Relaxed structures: Si/Si0.6875Ge0.25Sn0.0625 on Si0.75Ge0.25(001)

Each layer is strained to the substrate's lattice, and an alloy is one quasirandom cell.

Bulk Si0.6875Ge0.25Sn0.0625, strained in its (001) plane (8 Ge, 22 Si and 2 Sn atoms), relaxed in r2SCAN+rVV10:
32
Lattice="7.7584 0 0 0 7.7584 0 0 0 11.1875" pbc="T T T"
Si 0.022 0.012 0.719
Si 3.853 0.035 0.696
Ge 3.802 3.842 0.696
Si 0.067 3.866 0.717
Si 5.813 0.093 1.991
Ge 5.838 3.791 2.013
Si 1.941 0.002 2.122
Si 1.915 3.879 2.142
Ge 5.822 1.906 3.522
Si 1.935 1.957 3.484
Si 1.938 5.803 3.485
Sn 5.818 5.852 3.524
Si 0.046 1.951 4.888
Si 3.832 1.955 4.883
Si 0.138 5.807 4.967
Si 3.739 5.804 4.96
Si 0.147 0.019 6.221
Si 3.733 0.015 6.214
Si 0.005 3.864 6.302
Si 3.875 3.868 6.297
Sn 5.819 7.738 7.644
Si 1.941 0.019 7.698
Ge 1.944 3.86 7.712
Si 5.816 3.898 7.668
Si 1.963 1.909 9.077
Si 5.826 5.711 9.142
Si 1.938 5.848 9.058
Ge 5.8 2.044 9.164
Ge 0.07 1.947 10.51
Si 3.819 1.924 10.487
Ge 0.027 5.808 10.511
Ge 3.858 5.832 10.486

A superlattice of the two layers (11 Ge, 82 Si and 3 Sn atoms), relaxed in r2SCAN:
96
Lattice="7.7584 0 0 0 7.7584 0 0 0 32.9516" pbc="T T T"
Si 0.028 0.015 0.691
Si 3.848 0.017 0.682
Si 0.026 3.857 0.663
Si 3.851 3.855 0.666
Si 5.816 -0.001 2.001
Si 1.938 3.851 2.044
Si 5.818 3.876 1.989
Si 1.94 0.024 2.062
Si 5.817 5.814 3.349
Si 1.939 1.942 3.415
Si 5.818 1.94 3.354
Si 1.939 5.813 3.37
Si 3.892 1.941 4.728
Si 7.744 1.94 4.728
Si 3.883 5.816 4.712
Si 7.753 5.816 4.711
Si 3.885 3.881 6.068
Si 7.752 3.882 6.069
Si 3.884 7.754 6.067
Si 7.753 7.754 6.067
Si 1.94 -0.001 7.413
Si 1.94 3.88 7.412
Si 5.818 3.882 7.419
Si 5.818 7.756 7.42
Si 1.94 1.941 8.764
Si 5.818 1.941 8.764
Si 1.94 5.817 8.763
Si 5.818 5.817 8.763
Si 3.881 1.942 10.116
Si 7.757 1.944 10.112
Si 3.883 5.818 10.111
Si 7.755 5.816 10.107
Si 7.753 7.756 11.447
Si 3.884 3.884 11.467
Si 7.754 3.884 11.465
Si 3.885 7.756 11.458
Si 5.825 0 12.811
Si 1.94 3.892 12.805
Si 5.819 3.883 12.829
Si 1.934 7.751 12.782
Si 1.937 1.931 14.112
Si 5.824 1.933 14.171
Si 1.936 5.833 14.159
Si 5.824 5.831 14.178
Si 0.034 1.933 15.493
Si 3.849 1.909 15.471
Si 0.009 5.832 15.532
Si 3.872 5.857 15.51
Si 0.042 3.863 16.841
Ge 3.835 3.865 16.841
Si 0.03 0.024 16.881
Si 3.848 0.023 16.881
Si 5.819 0.096 18.16
Ge 5.846 3.797 18.19
Si 1.938 0.007 18.298
Si 1.913 3.878 18.262
Si 1.936 1.971 19.639
Si 1.932 5.792 19.635
Ge 5.823 1.907 19.69
Sn 5.824 5.859 19.697
Si 3.83 1.959 21.045
Si 0.05 1.955 21.051
Si 0.145 5.805 21.134
Si 3.734 5.801 21.116
Si 0.151 0.021 22.384
Si 3.73 0.015 22.374
Si 0.006 3.864 22.469
Si 3.874 3.87 22.46
Si 5.815 3.898 23.833
Sn 5.819 7.737 23.808
Si 1.942 0.019 23.863
Ge 1.945 3.859 23.876
Si 1.964 1.909 25.242
Si 1.938 5.847 25.222
Ge 5.799 2.046 25.333
Si 5.826 5.707 25.311
Ge 0.074 1.949 26.68
Si 3.815 1.926 26.657
Ge 0.031 5.803 26.679
Ge 3.854 5.827 26.653
Si 3.852 0.033 28.045
Si 0.021 0.009 28.069
Ge 3.787 3.84 28.064
Si 0.08 3.866 28.085
Si 5.811 0.09 29.337
Ge 5.838 3.788 29.357
Si 1.914 3.879 29.544
Si 1.941 7.756 29.466
Si 1.933 1.92 30.86
Ge 5.822 1.905 30.862
Si 1.939 5.834 30.871
Sn 5.815 5.846 30.865
Si 0.028 1.921 32.247
Si 3.848 1.928 32.238
Si 0.116 5.829 32.329
Si 3.758 5.823 32.331
